Computed properties of Hf6Al2O (P-3m1)

This crystal was derived from Ti6Al2O (P-3m1; itself a constructed crystal) by replacing Ti by Hf.

Structure relaxed by r2SCAN in the program VASP. Also run on that structure: PBEsol+SOC (VASP). Relaxed separately: PBEsol (Quantum ESPRESSO) and the machine-learned potential MACE-MPA-0.

Computing times, on virtual CPUs of a shared Intel Xeon server
Method | k-points | One run
r2SCAN (VASP) | 7×7×7 | not given
r2SCAN (GPAW) | 7×7×7 | 5.4 min on 8 CPUs
PBEsol (Quantum ESPRESSO) | 7×7×7 | not given
PBEsol+SOC (VASP) | 7×7×7 | not given
LAK (VASP) | 7×7×7 | not given
HSE12s (VASP) | 4×4×4 | not given
HSE06 (VASP) | 4×4×4 | not given
MACE-MPA-0 | n/a | under 1 s on 1 CPU
One run is the wall time to compute the 9-atom cell from scratch, at fixed geometry with those k-points, plus any analysis of its bands, orbitals and charges, which differs between methods.

The density of states is a broadened average over interpolated bands, and can be 20% or more from the value at the Fermi level itself.

The crystal is trigonal (P-3m1). Its primitive cell in POSCAR format:
Hf6Al2O
1.0
6.1839 0 0
-3.092 5.3554 0
0 0 4.9691
O Al Hf
1 2 6
Direct
0 0 0
0.6667 0.3333 0.7513
0.3333 0.6667 0.2487
0.342 0.171 0.2586
0.658 0.829 0.7414
0.829 0.171 0.2586
0.171 0.829 0.7414
0.829 0.658 0.2586
0.171 0.342 0.7414

Property | Method and value
Formation energy (eV/atom) | r2SCAN gives −0.828, PBEsol gives −0.788
Volume per atom (Å³) | r2SCAN gives 18.28, PBEsol gives 18.00, MACE-MPA-0 gives 18.30
Bulk modulus (GPa) | MACE-MPA-0 gives 134
Density of states at E_F (states/eV per atom) | r2SCAN gives 0.78, PBEsol gives 0.94, PBEsol+SOC gives 0.94

It has no band gap in r2SCAN, and the states at the Fermi level are mainly Hf d.

At 0 K, MACE-MPA-0 finds no imaginary vibration in a supercell of 72 atoms.